Relaxed surfaces of Cu16Mg8RuSi7Se24S8 (Cm)

Miller indices refer to the conventional cell with roughly a = 15.8 Å, b = 15.9 Å, c = 10.7 Å, beta = 89.5°. A slab's termination, or an adsorbate's site, needn't be the most stable one. Unless it was free, the lattice is the bulk crystal's, which may come from another functional.

A (111) slab (32 Cu, 16 Mg, 2 Ru, 16 S, 48 Se and 14 Si atoms), relaxed in r2SCAN with the first 64 atoms held:
128
Lattice="11.2166 0 0 -0.0814 15.4655 0 0 0 28.2193" pbc="T T F"
Se 0.122 2.965 11.149
Cu 4.127 4.729 11.093
Cu 9.705 4.759 11.107
Se 5.46 6.702 11.066
Se 11.076 6.753 11.092
Se 5.751 2.952 11.15
Ru 4.215 8.712 11.213
Si 9.8 8.658 11.193
Cu 4.255 12.406 11.216
Cu 9.832 12.367 11.196
Se 0.039 14.321 11.25
Se 5.665 14.353 11.247
Mg 4.156 0.915 11.286
Mg 9.768 0.906 11.277
S 11.027 10.438 11.297
S 5.474 10.552 11.308
Cu 6.876 10.519 13.031
Se 2.619 12.458 13.032
Se 8.256 12.487 13.041
Se 2.855 8.684 13.148
Se 8.489 8.676 13.084
Cu 1.248 10.439 13.086
Si 1.35 14.364 13.129
Si 6.963 14.382 13.141
S 2.638 0.693 13.226
S 8.263 0.699 13.235
Cu 1.446 2.63 13.155
Cu 7.063 2.626 13.173
Se 2.892 4.569 13.191
Se 8.497 4.572 13.2
Mg 1.315 6.622 13.229
Mg 6.901 6.608 13.187
Cu 4.057 0.703 14.994
Cu 9.696 0.73 14.996
Se 5.457 2.7 14.984
Se 11.079 2.713 14.987
Se 0.036 14.397 15.016
Se 5.666 14.398 15.032
Si 4.196 4.616 15.079
Si 9.808 4.619 15.08
Cu 4.166 8.338 15.106
Cu 9.811 8.324 15.086
Se 5.657 10.271 15.135
S 5.407 6.409 15.171
S 11.023 6.403 15.181
Se 0.029 10.277 15.157
Mg 4.086 12.334 15.167
Mg 9.693 12.335 15.176
Cu 1.258 6.406 16.93
Cu 6.868 6.425 16.91
Se 2.615 8.415 16.947
Se 8.238 8.418 16.926
Se 2.881 0.483 17.045
Se 2.901 4.624 16.981
Se 8.51 4.636 16.973
Si 1.354 10.33 17.029
Si 6.965 10.321 17.016
Cu 1.36 14.052 16.999
Se 8.496 0.512 17.088
Mg 1.341 2.536 17.103
Mg 6.937 2.58 17.105
S 2.57 12.114 17.128
S 8.19 12.103 17.126
Cu 6.97 14.012 17.067
Se 0.223 7.008 6.914
Se 5.885 6.993 6.907
S 5.381 14.559 7.131
S 11.019 14.603 7.1
Se -0.02 10.948 7.16
Se 5.56 10.894 7.218
Se 0.194 2.958 7.327
Se 5.779 2.956 7.342
Cu 10.352 8.839 7.799
Cu 4.593 0.979 7.906
Cu 10.202 1 7.888
Mg 10.167 5.152 7.927
Cu 4.753 8.738 7.909
Mg 4.583 5.181 7.971
Si 4.712 12.798 8.008
Si 10.357 12.846 7.986
Cu 1.254 6.694 9.016
Cu 0.992 14.473 9.008
Cu 6.615 14.487 9.008
Cu 6.816 6.665 9.062
Se 2.624 0.977 9.189
Se 8.243 0.987 9.175
Si 1.416 2.952 9.222
Si 7.03 2.955 9.214
Se 2.832 12.757 9.242
Se 8.471 12.796 9.214
Se 2.873 8.479 9.277
Se 8.52 8.549 9.307
Mg 1.356 10.509 9.303
S 2.58 4.764 9.391
S 8.197 4.767 9.382
Mg 6.988 10.583 9.352
Se 5.304 14.05 18.827
Se 10.945 14.077 18.837
Se 0.08 10.421 18.925
Se 5.713 10.411 18.928
Ru 4.212 0.64 19.006
Si 9.832 0.568 18.986
S 11.001 2.404 19.029
Se -0.018 6.17 18.998
Se 5.616 6.22 19.006
Mg 9.77 8.401 19.021
S 5.459 2.503 19.067
Cu 4.086 4.296 19.107
Cu 9.607 4.25 19.12
Mg 4.132 8.43 19.056
Cu 3.84 12.065 19.078
Cu 9.364 12.067 19.101
Cu 1.645 2.335 20.248
Cu 7.28 2.468 20.255
Si 1.801 6.215 20.293
Si 7.425 6.251 20.32
Cu 1.926 10.051 20.424
Cu 7.565 10.088 20.434
Mg 1.804 13.779 20.385
Mg 7.351 13.76 20.381
Se 8.593 0.577 20.877
Se 2.963 0.567 21.008
S 2.626 8.001 20.97
S 8.27 8.038 20.957
Se 2.656 4.34 21.062
Se 8.303 4.401 21.143
Se 3.052 11.853 21.303
Se 8.653 11.894 21.346

A (111) slab (32 Cu, 16 Mg, 2 Ru, 16 S, 48 Se and 14 Si atoms), relaxed in r2SCAN with the first 64 atoms held:
128
Lattice="11.2166 0 0 -0.0814 15.4655 0 0 0 28.2399" pbc="T T F"
Cu 6.876 10.519 11.106
Se 2.619 12.458 11.106
Se 8.256 12.487 11.116
Cu 1.446 2.63 11.229
Cu 7.063 2.626 11.248
Se 2.855 8.684 11.223
Se 8.489 8.676 11.158
Cu 1.248 10.439 11.161
Si 1.35 14.364 11.203
Si 6.963 14.382 11.216
S 2.638 0.693 11.3
S 8.263 0.699 11.31
Se 2.892 4.569 11.266
Se 8.497 4.572 11.275
Mg 1.315 6.622 11.304
Mg 6.901 6.608 11.261
Cu 4.057 0.703 13.068
Cu 9.696 0.73 13.071
Se 5.457 2.7 13.059
Se 11.079 2.713 13.062
Se 0.036 14.397 13.091
Se 5.666 14.398 13.107
Si 4.196 4.616 13.154
Si 9.808 4.619 13.154
S 5.407 6.409 13.245
Cu 4.166 8.338 13.181
Cu 9.811 8.324 13.161
Se 0.029 10.277 13.231
Se 5.657 10.271 13.21
Mg 4.086 12.334 13.241
S 11.023 6.403 13.256
Mg 9.693 12.335 13.25
Se 8.51 4.636 15.047
Cu 1.258 6.406 15.004
Cu 6.868 6.425 14.984
Se 2.615 8.415 15.022
Se 8.238 8.418 15
Se 2.881 0.483 15.12
Se 2.901 4.624 15.055
Si 1.354 10.33 15.104
Si 6.965 10.321 15.09
Cu 6.97 14.012 15.142
Cu 1.36 14.052 15.074
Se 8.496 0.512 15.163
Mg 1.341 2.536 15.177
Mg 6.937 2.58 15.18
S 2.57 12.114 15.202
S 8.19 12.103 15.2
Cu 4.058 12.11 16.942
Se 5.391 14.083 16.914
Se 11.008 14.133 16.941
Si 9.813 0.572 17.042
Cu 9.845 4.282 17.045
Se 0.054 10.346 16.998
Se 5.682 10.332 16.999
Cu 9.637 12.139 16.956
Ru 4.228 0.627 17.062
S 11.04 2.353 17.145
Cu 4.267 4.321 17.065
Se 0.052 6.236 17.098
Se 5.678 6.268 17.096
Mg 4.088 8.295 17.135
Mg 9.699 8.286 17.125
S 5.487 2.467 17.157
Se 8.658 12.732 6.924
Se 3.009 12.727 6.984
S 8.265 4.839 7.119
Se 2.826 1.207 7.172
Se 8.465 1.198 7.189
S 2.643 4.865 7.16
Se 2.954 8.667 7.241
Se 8.555 8.667 7.357
Cu 7.559 14.55 7.806
Cu 1.912 14.571 7.82
Cu 7.344 6.695 7.912
Cu 1.79 6.778 7.934
Mg 1.745 10.832 7.937
Mg 7.346 10.9 7.923
Si 1.994 3.1 8.033
Si 7.598 3.088 8.011
Cu 3.886 4.69 9.03
Cu 9.447 4.733 9.033
Cu 9.642 12.386 9.047
Cu 4.122 12.398 9.053
Se 0.093 3.037 9.243
Se 5.714 3 9.243
Se 5.392 6.649 9.157
Se 11.007 6.703 9.198
Si 9.794 8.673 9.24
Mg 4.184 0.791 9.32
Mg 9.828 0.816 9.346
Ru 4.183 8.704 9.254
Se 0.074 14.268 9.317
Se 5.714 14.289 9.303
S 10.974 10.478 9.408
S 5.402 10.569 9.411
Se 2.556 4.338 18.849
Se 8.531 0.66 18.933
Se 8.181 4.339 18.864
Se 2.849 0.711 18.987
Si 1.378 6.299 19.003
Si 6.988 6.296 19.011
Se 2.741 11.896 19.006
Se 8.376 11.867 19.029
Mg 6.926 14.089 18.976
Cu 1.005 2.283 19.139
Cu 6.582 2.353 19.105
S 2.531 8.148 19.053
S 8.163 8.126 19.06
Cu 6.775 9.962 19.147
Mg 1.299 14.123 19.062
Cu 1.121 9.993 19.162
Cu 4.751 0.413 20.329
Cu 10.001 8.139 20.282
Cu 4.384 8.167 20.262
Si 10.19 11.932 20.331
Si 4.562 11.987 20.295
Cu 10.366 0.308 20.449
Mg 4.619 4.022 20.393
Mg 10.23 4.038 20.413
Se 0.156 6.303 20.91
Se 5.737 6.311 20.895
S 5.389 13.786 20.903
S 11.008 13.724 20.985
Se 5.409 10.118 21.12
Se 11.027 10.07 21.173
Se 0.239 2.122 21.366
Se 5.895 2.134 21.357

A (11-1) slab (32 Cu, 16 Mg, 2 Ru, 16 S, 48 Se and 14 Si atoms), relaxed in r2SCAN with the first 64 atoms held:
128
Lattice="11.2166 0 0 -0.0556 15.5646 0 0 0 28.2236" pbc="T T F"
S 11.027 2.579 11.103
Se 0.029 6.443 11.117
Se 5.657 6.421 11.11
Cu 1.378 12.221 11.111
Cu 6.994 12.239 11.109
Mg 1.328 0.604 11.197
Mg 6.924 0.605 11.24
S 5.474 2.586 11.217
Cu 1.248 4.367 11.185
Si 6.965 8.298 11.245
Cu 6.876 4.308 11.262
Si 1.354 8.311 11.255
Se 5.682 10.204 11.343
Se 5.388 14.046 11.264
Se 11.01 14.048 11.278
Se 0.054 10.202 11.356
Cu 9.832 2.391 13.025
S 2.57 8.328 13.041
S 8.19 8.327 13.03
Cu 4.255 2.41 13.065
Cu 4.058 10.066 13.116
Cu 9.637 10.079 13.146
Se 2.824 12.17 13.051
Se 8.429 12.178 13.054
Se 2.619 4.221 13.2
Se 8.256 4.229 13.229
Mg 4.086 6.359 13.172
Mg 9.693 6.368 13.174
Si 4.128 14.054 13.183
Si 9.74 14.054 13.186
Se 2.888 0.388 13.277
Se 8.497 0.38 13.289
Cu 6.97 8.182 14.935
Se 0.039 2.356 14.98
Se 5.665 2.353 15.012
Cu 1.36 8.112 14.972
S 5.338 14.064 14.978
S 10.954 14.074 14.973
Cu 6.855 0.236 15.073
Cu 1.245 0.256 15.055
Si 1.35 4.231 15.108
Si 6.963 4.243 15.126
Se 5.391 9.949 15.085
Se 11.008 9.973 15.137
Mg 1.246 12.114 15.103
Mg 6.833 12.073 15.087
Se 0.036 6.116 15.226
Se 5.666 6.132 15.228
S 2.557 4.247 16.905
S 8.182 4.256 16.911
Se 2.799 8.072 16.868
Se 8.414 8.114 16.898
Cu 4.097 13.912 16.903
Cu 9.743 13.892 16.887
Mg 4.075 2.299 17.039
Mg 9.686 2.29 17.029
Cu 3.975 6.013 16.995
Cu 9.615 6.014 17.022
Si 9.731 9.989 17.044
Se 2.602 0.183 17.062
Se 8.225 0.162 17.064
Ru 4.147 10.006 17.1
Se 8.42 11.876 17.149
Se 2.787 11.94 17.159
S 5.308 6.655 7.037
S 10.918 6.651 6.988
Se 0.049 14.237 7.111
Se 5.616 10.557 7.239
Se 5.681 14.272 7.169
Se 5.352 2.576 7.267
Se -0.029 10.545 7.251
Se 10.989 2.578 7.383
Cu 1.029 0.662 7.937
Mg 6.48 4.803 7.864
Mg 0.922 4.855 7.866
Cu 0.692 8.377 7.853
Cu 6.323 8.386 7.868
Cu 6.602 0.764 7.969
Si 0.827 12.421 8.115
Si 6.447 12.435 8.129
Cu 4.296 6.499 9.019
Cu 9.994 6.505 9.003
Cu 4.269 14.06 9.085
Cu 9.942 14.084 9.091
Se 2.954 0.536 9.186
Se 8.569 0.595 9.235
S 2.637 12.404 9.214
S 8.264 12.437 9.224
Ru 4.236 2.535 9.348
Si 9.79 2.559 9.299
Se 2.584 8.245 9.33
Se 8.215 8.23 9.338
Mg 4.072 10.299 9.279
Mg 9.65 10.314 9.303
Se 8.535 4.477 9.449
Se 2.934 4.514 9.457
S 10.94 10.07 18.816
Se 0.04 13.815 18.823
Se 5.655 13.811 18.825
Se 5.447 5.849 18.95
Mg 1.189 8.119 18.895
S 5.434 10.125 18.92
Si 1.328 0.181 18.99
Si 6.934 0.179 18.985
Se 5.734 2.158 19.049
Cu 1.691 4.135 19.047
Se 11.047 5.833 18.98
Mg 6.809 8.133 18.986
Se 0.115 2.149 19.051
Cu 7.318 4.15 19.066
Cu 1.467 11.738 19.155
Cu 7.039 11.674 19.217
Cu 3.579 10.144 20.069
Si 9.141 5.805 20.168
Si 3.546 5.865 20.15
Cu 3.735 2.022 20.273
Cu 9.348 1.998 20.286
Cu 9.248 9.877 20.293
Mg 3.501 13.496 20.282
Mg 9.146 13.532 20.307
S 2.551 0.161 20.711
S 8.142 0.158 20.721
Se 2.79 7.816 20.893
Se 8.377 7.739 20.991
Se 2.811 4.016 21.14
Se 8.41 3.968 21.174
Se 8.071 11.568 21.338
Se 2.334 11.584 21.356

A (221) slab (48 Cu, 24 Mg, 3 Ru, 24 S, 72 Se and 21 Si atoms), relaxed in r2SCAN with the first 81 atoms held:
192
Lattice="11.2166 0 0 -0.1499 24.1322 0 0 0 29.369" pbc="T T F"
Se 2.855 9.801 11.453
Mg 4.156 1.847 12.192
Mg 9.768 1.835 12.187
Mg 6.901 7.849 12.158
Mg 1.315 7.875 12.194
Mg 4.086 13.907 12.187
Mg 9.693 13.912 12.196
Mg 1.259 19.896 12.194
Mg 6.856 19.938 12.183
Se 2.892 5.92 12.819
Se 8.497 5.925 12.826
Se 5.657 11.944 12.822
Se 0.029 11.957 12.841
Se 2.799 17.935 12.801
Se 8.414 17.975 12.833
Se -0.03 24.018 12.821
Se 5.597 24.047 12.809
Cu 1.446 4.072 13.409
Cu 7.063 4.075 13.428
Cu 4.166 10.105 13.417
Cu 9.811 10.085 13.403
Cu 1.36 16.125 13.369
Cu 6.97 16.108 13.446
Cu 4.186 22.194 13.407
Cu 9.763 22.151 13.401
S 2.638 2.262 14.101
S 8.263 2.271 14.107
S 5.407 8.299 14.1
S 11.023 8.297 14.112
S 2.57 14.331 14.115
S 8.19 14.319 14.117
S 10.959 20.357 14.117
S 5.406 20.469 14.091
Si 1.432 0.532 14.586
Si 7.044 0.553 14.593
Si 4.196 6.573 14.591
Si 9.808 6.576 14.591
Si 1.354 12.611 14.596
Si 6.965 12.598 14.587
Si 9.731 18.638 14.593
Ru 4.147 18.696 14.594
Se 5.457 4.728 15.119
Se 11.079 4.742 15.117
Se 2.615 10.771 15.136
Se 8.238 10.767 15.115
Se 5.391 16.746 15.102
Se 11.008 16.802 15.11
Se 2.551 22.829 15.109
Se 8.188 22.859 15.108
Cu 6.868 8.875 15.741
Cu 6.807 20.992 15.733
Cu 4.057 2.841 15.771
Cu 9.696 2.867 15.764
Cu 1.258 8.864 15.766
Cu 4.058 14.887 15.763
Cu 9.637 14.92 15.767
Cu 1.179 20.935 15.811
Se 0.118 1.171 16.363
Se 5.747 1.178 16.378
Se 2.901 7.192 16.389
Se 8.51 7.202 16.378
Se 0.054 13.235 16.384
Se 5.682 13.223 16.39
Se 2.787 19.293 16.435
Se 8.42 19.265 16.376
Mg 6.833 17.34 17.14
Mg 1.341 5.255 17.177
Mg 6.937 5.297 17.165
Mg 4.088 11.338 17.175
Mg 9.699 11.327 17.169
Mg 1.246 17.367 17.176
Mg 4.018 23.399 17.17
Mg 9.624 23.403 17.178
Se 2.881 3.294 17.784
Se 8.496 3.334 17.815
Se 0.052 9.377 17.804
Se 5.678 9.406 17.791
Se 2.824 15.411 17.801
Se 8.429 15.417 17.809
Se -0.04 21.448 17.823
Se 5.589 21.436 17.805
Se 0.275 2.655 7.744
Se 6.01 14.387 7.698
Se 3.113 20.508 7.675
Se 5.786 2.602 7.766
Se 8.48 8.635 7.769
Se 0.022 14.536 7.774
Se 8.4 20.64 7.768
Se 2.73 8.615 7.923
Mg 10.651 4.914 8.582
Cu 1.739 18.943 8.837
Cu 4.855 0.758 8.871
Cu 10.189 1.06 8.864
Cu 7.462 6.883 8.865
Cu 4.813 12.671 8.897
Cu 7.471 18.818 8.93
S 2.768 4.751 9.023
Cu 1.863 6.763 8.98
S -0.066 10.703 9.017
S 5.591 10.66 8.987
Cu 10.316 12.732 8.958
S 8.361 16.801 8.961
Mg 1.326 21.545 9.025
S 5.505 22.84 8.962
Mg 4.204 15.337 9.061
S 2.418 16.861 9.057
S 10.75 23.059 9.084
S 8.266 4.84 9.178
Si 6.967 3.097 9.526
Si 9.745 9.189 9.492
Si 1.142 15.133 9.526
Si 7.205 15.136 9.511
Si 4.321 21.205 9.504
Si 9.49 21.304 9.521
Si 1.583 3.082 9.561
Ru 4.182 9.103 9.599
Se 2.795 1.207 10.078
Se 5.486 7.192 10.096
Se 11.03 7.242 10.12
Se 2.695 13.353 10.087
Se 5.448 19.291 10.145
Se 11.001 19.496 10.118
Se 8.284 1.307 10.188
Se 8.314 13.232 10.185
Cu 4.105 5.334 10.74
Cu 6.808 11.387 10.669
Cu 9.572 17.486 10.714
Cu 3.857 17.574 10.709
Cu 6.739 23.522 10.698
Cu 1.069 23.649 10.724
Cu 1.15 11.348 10.775
Cu 9.7 5.333 10.92
Se 5.691 15.79 11.275
Se 2.827 21.823 11.287
Se 0.2 3.676 11.381
Se 5.754 3.725 11.431
Se 8.51 9.738 11.41
Se 0.008 15.819 11.429
Se 8.379 21.858 11.456
Cu 6.882 13.581 18.348
Cu 4.115 7.628 18.396
Cu 1.258 13.699 18.356
Cu 9.604 19.683 18.358
Cu 6.891 1.42 18.525
Cu 1.346 1.599 18.451
Cu 9.789 7.497 18.462
Cu 3.956 19.678 18.507
S 2.577 11.903 18.986
S 2.453 23.847 19.011
S 11.136 5.719 19.114
S 5.504 5.883 19.092
S 8.12 11.799 19.149
S 5.249 17.754 19.093
S 10.953 17.907 19.107
S 8.094 23.783 19.071
Si 9.921 3.97 19.616
Si 6.97 9.928 19.634
Si 1.365 10.134 19.581
Si 4.123 15.997 19.618
Si 9.726 16.217 19.57
Si 1.338 22.144 19.6
Ru 4.095 4.179 19.733
Si 6.83 22.097 19.67
Se 5.142 1.978 20.099
Se 2.474 8.25 20.134
Se 10.816 14.256 20.123
Cu 10.048 0.178 20.234
Mg 6.773 3.763 20.163
Cu 7.367 6.44 20.2
Se 8.141 20.187 20.236
Se 11.175 2.232 20.318
Cu 1.845 5.784 20.3
Se 8.518 8.442 20.303
Cu 4.377 11.928 20.294
Cu 9.939 11.913 20.342
Se 5.384 14.111 20.251
Cu 1.618 18.116 20.332
Cu 7.07 18.096 20.261
Cu 4.272 23.868 20.271
Se 2.531 20.296 20.373
Mg 7.992 14.13 20.583
Mg 10.698 20.313 20.623
Mg 1.963 13.593 20.937
Mg 4.839 7.662 21.048
Se 8.683 4.747 21.382
Se 5.64 10.304 21.428
Se 2.74 16.23 21.389
Se 8.46 16.543 21.411
Se 0.032 22.671 21.377
Se 0.55 11.144 21.51
Se 5.663 22.496 21.483
Se 3.657 5.413 21.756

A (010) slab (32 Cu, 16 Mg, 2 Ru, 16 S, 48 Se and 14 Si atoms), relaxed in r2SCAN with the first 48 atoms held:
128
Lattice="10.7197 0 0 0.1434 15.8528 0 0 0 30.1366" pbc="T T F"
S 9.526 0.094 13.084
Ru 8.198 1.888 13.084
Mg 2.84 2.022 13.084
Se 9.59 3.8 13.084
S 4.12 4.156 13.084
Si 2.829 5.888 13.084
Mg 8.239 5.992 13.084
Se 4.221 7.716 13.084
S 9.514 8.116 13.084
Si 8.22 9.846 13.084
Mg 2.906 9.951 13.084
Se 9.613 11.671 13.084
S 4.193 12.069 13.084
Si 2.906 13.805 13.084
Mg 8.303 13.907 13.084
Se 4.297 15.628 13.084
Se 6.699 1.974 14.916
Se 1.442 5.947 14.912
Se 6.833 9.887 14.908
Cu 5.483 11.892 14.945
Se 1.521 13.82 14.915
Cu 0.167 15.807 14.936
Cu 5.369 3.948 14.991
Cu 10.775 7.934 14.966
Cu 0.044 3.999 15.146
Cu 5.355 0.037 15.2
Se 1.387 1.962 15.231
Se 6.789 5.919 15.227
Cu 5.436 7.924 15.174
Se 1.464 9.888 15.225
Cu 10.809 11.876 15.187
Se 6.857 13.865 15.232
Mg 8.164 2.031 17.023
S 9.475 4.15 17.039
Mg 2.883 5.99 17.049
S 4.147 8.116 17.039
Se 4.248 11.673 17.03
Se 9.646 15.644 17.042
S 4.075 0.19 17.065
Si 2.777 1.921 17.052
Se 4.177 3.746 17.074
Si 8.182 5.886 17.051
Se 9.574 7.718 17.062
Si 2.849 9.848 17.052
Mg 8.235 9.957 17.081
S 9.546 12.076 17.065
Si 8.254 13.813 17.053
Mg 2.955 13.916 17.054
Se 1.618 1.901 7.065
Se 7.031 5.822 7.093
Se 1.693 9.821 7.083
Se 7.108 13.795 7.084
Cu 0.16 3.334 7.967
Cu 5.592 7.298 7.959
Cu 0.257 11.285 7.973
Cu 5.663 15.26 7.957
Se 4.318 3.67 8.903
Se 9.722 7.617 8.929
Se 4.423 11.581 8.92
Si 2.726 2.02 8.976
Si 8.146 5.951 9.003
Si 2.828 9.939 8.981
Si 8.217 13.926 8.996
Se 9.778 15.599 8.955
S 3.968 0.192 9.171
S 9.389 4.136 9.244
S 4.075 8.12 9.195
S 9.455 12.098 9.209
Mg 3.329 5.861 9.611
Mg 8.743 9.82 9.632
Mg 3.439 13.771 9.63
Mg 8.597 1.896 9.768
Se 1.433 1.952 10.913
Se 6.823 5.9 10.924
Se 1.518 9.873 10.913
Se 6.89 13.86 10.917
Cu 5.514 15.835 10.936
Cu 0.101 3.96 11.025
Cu 5.475 7.879 10.971
Cu 0.145 11.831 10.97
Cu 10.637 -0.001 11.14
Cu 5.268 3.991 11.077
Cu 10.675 7.99 11.1
Cu 5.369 11.941 11.103
Se 6.612 1.986 11.309
Se 1.421 5.967 11.28
Se 6.81 9.903 11.28
Se 1.503 13.84 11.272
Se 1.384 9.893 18.809
Se 1.399 1.981 18.875
Se 6.787 5.954 18.863
Se 6.845 13.858 18.863
Cu 5.267 0.044 19.032
Cu 10.646 3.997 19.018
Cu 5.335 7.994 18.997
Cu 10.733 11.993 19.042
Cu 5.47 11.827 19.115
Se 6.804 1.948 19.221
Cu 5.469 3.929 19.157
Se 1.502 5.88 19.23
Cu 0.114 7.82 19.188
Se 6.826 9.873 19.243
Se 1.549 13.875 19.207
Cu 0.174 15.835 19.151
Mg 3.39 1.892 20.47
Mg 8.764 5.885 20.474
Mg 3.116 9.801 20.636
Mg 8.743 13.765 20.57
S 9.346 0.193 20.92
S 4.082 4.172 20.934
S 4.026 12.03 20.906
S 9.524 8.104 20.998
Si 2.863 13.895 21.136
Si 8.117 2.014 21.153
Se 9.698 3.666 21.203
Si 2.811 5.967 21.17
Se 4.34 7.677 21.172
Ru 8.258 9.975 21.177
Se 4.467 15.524 21.209
Se 9.925 11.662 21.254
Cu 5.981 11.362 21.568
Cu 5.563 3.347 22.207
Cu 0.33 7.3 22.21
Cu 0.288 15.235 22.164
Se 1.75 13.795 23.05
Se 7.003 1.87 23.063
Se 1.738 5.804 23.095
Se 7.048 10.119 23.109

A (001) slab (32 Cu, 16 Mg, 2 Ru, 16 S, 48 Se and 14 Si atoms), relaxed in r2SCAN with the first 48 atoms held:
128
Lattice="15.8717 0 0 0 15.8535 0 0 0 25.1811" pbc="T T F"
S 0 0.178 11.317
S 3.981 4.138 11.313
S 11.891 4.138 11.313
S 7.936 8.104 11.317
S 3.955 12.065 11.313
S 11.917 12.065 11.313
S 7.936 0.083 11.401
Se 0 3.733 11.384
Se 7.936 3.789 11.432
Se 3.958 7.707 11.381
Se 11.914 7.707 11.381
S 0 8.01 11.401
Se 0 11.716 11.432
Se 7.936 11.66 11.384
Se 3.978 15.634 11.381
Se 11.894 15.634 11.381
Cu 1.882 0.008 12.58
Cu 13.99 0.008 12.58
Cu 2.104 3.95 12.578
Cu 5.874 4 12.604
Cu 9.998 4 12.604
Cu 13.768 3.95 12.578
Cu 1.853 7.882 12.62
Cu 6.054 7.934 12.58
Cu 9.818 7.934 12.58
Cu 14.019 7.882 12.62
Cu 2.062 11.926 12.604
Cu 5.832 11.877 12.578
Cu 10.039 11.877 12.578
Cu 13.81 11.926 12.604
Cu 6.083 15.808 12.62
Cu 9.788 15.808 12.62
Se 2.142 1.974 13.971
Se 5.789 1.974 13.965
Se 10.083 1.974 13.965
Se 13.73 1.974 13.971
Se 1.831 5.907 13.992
Se 14.041 5.907 13.992
Se 6.108 5.96 13.985
Se 9.764 5.96 13.985
Se 2.147 9.901 13.965
Se 5.794 9.9 13.971
Se 10.077 9.9 13.971
Se 13.725 9.901 13.965
Se 6.105 13.834 13.992
Se 9.767 13.834 13.992
Se 1.828 13.886 13.985
Se 14.044 13.886 13.985
Cu 5.974 7.824 8.396
Cu 9.898 7.824 8.396
Se 1.885 9.98 8.351
Se 13.986 9.98 8.351
Se 1.846 1.633 8.46
Se 14.026 1.633 8.46
Se 6.171 1.895 8.545
Se 9.701 1.895 8.545
Se 2.252 5.733 8.521
Se 13.62 5.733 8.521
Se 6.166 10.048 8.532
Se 9.706 10.048 8.532
Se 2.27 13.885 8.509
Se 13.602 13.885 8.509
Se 5.804 5.597 8.559
Se 10.068 5.597 8.559
Se 5.79 13.808 8.559
Se 10.082 13.808 8.559
Cu 1.335 7.807 8.718
Cu 14.536 7.807 8.718
Cu 1.328 3.723 9.313
Cu 14.544 3.723 9.313
Cu 1.324 11.997 9.423
Cu 14.548 11.997 9.423
Mg 0 14.297 9.681
Si 0 1.715 9.809
Mg 4.046 1.923 9.942
Mg 11.826 1.923 9.942
Si 4.085 13.804 9.943
Si 11.787 13.804 9.943
Mg 7.936 13.887 9.937
Ru 7.936 1.853 10.023
Si 4.063 5.867 10.015
Si 11.809 5.867 10.015
Mg 7.936 5.983 10.023
Ru 0 9.72 9.974
Si 7.936 9.863 9.993
Mg 4 9.973 9.951
Mg 11.872 9.973 9.951
Mg 0 5.978 10.143
Mg 7.936 3.512 14.23
Mg 7.936 9.76 15.347
Si 3.91 2.032 15.395
Si 11.962 2.032 15.395
Mg 0 2.213 15.43
Si 7.936 6.218 15.437
Si 3.955 9.777 15.417
Si 11.917 9.777 15.417
Si 0 13.619 15.365
Mg 3.952 13.81 15.449
Si 7.936 13.79 15.376
Mg 11.92 13.81 15.449
Si 0 5.92 15.504
Mg 3.885 6.128 15.509
Mg 11.987 6.128 15.509
Mg 0 9.843 15.506
Cu 6.685 1.014 15.887
Cu 9.187 1.014 15.887
S 4.226 0.258 16.609
S 11.646 0.258 16.609
S 7.936 4.31 16.586
S 7.936 11.962 16.599
S 0 4.208 16.709
S 4.019 8.187 16.725
S 11.853 8.187 16.725
S 0 12.052 16.672
Se 0 15.628 16.713
Cu 5.941 3.626 16.819
Cu 9.93 3.626 16.819
Se 0 7.676 16.839
Se 3.679 11.633 16.846
Se 12.193 11.633 16.846
Se 3.7 3.757 16.866
Se 12.172 3.757 16.866
Se 7.936 7.793 16.931
Cu 2.176 0.088 17.127
Cu 13.696 0.088 17.127
Cu 5.885 11.774 17.077
Cu 9.987 11.774 17.077
Se 7.936 15.345 17.09
